Relaxed crystal structures

Zr3O (P63cm), no spin, relaxed in r2SCAN:
{"group": "P6_3cm", "cell": {"a": 5.648, "c": 15.565}, "sites": [["Zr", "6c", 0.3308, 0, 0.0855], ["Zr", "6c", 0.6712, 0, 0.2536], ["Zr", "6c", 0.3398, 0, 0.4167], ["O", "4b", "1/3", "2/3", 0.002], ["O", "2a", 0, 0, 0.1673]]}

Zr3O (P6222), no spin, relaxed in r2SCAN:
{"group": "P6_222", "cell": {"a": 5.068, "c": 9.693}, "sites": [["Zr", "3a", 0, 0, 0], ["Zr", "6j", 0.3363, 0.6726, 0.5], ["O", "3c", 0.5, 0, 0]]}

Zr3O (P6222), relaxed in revTPSS:
{"group": "P6_222", "cell": {"a": 5.046, "c": 9.655}, "sites": [["Zr", "3a", 0, 0, 0], ["Zr", "6j", 0.3364, 0.6728, 0.5], ["O", "3c", 0.5, 0, 0]]}
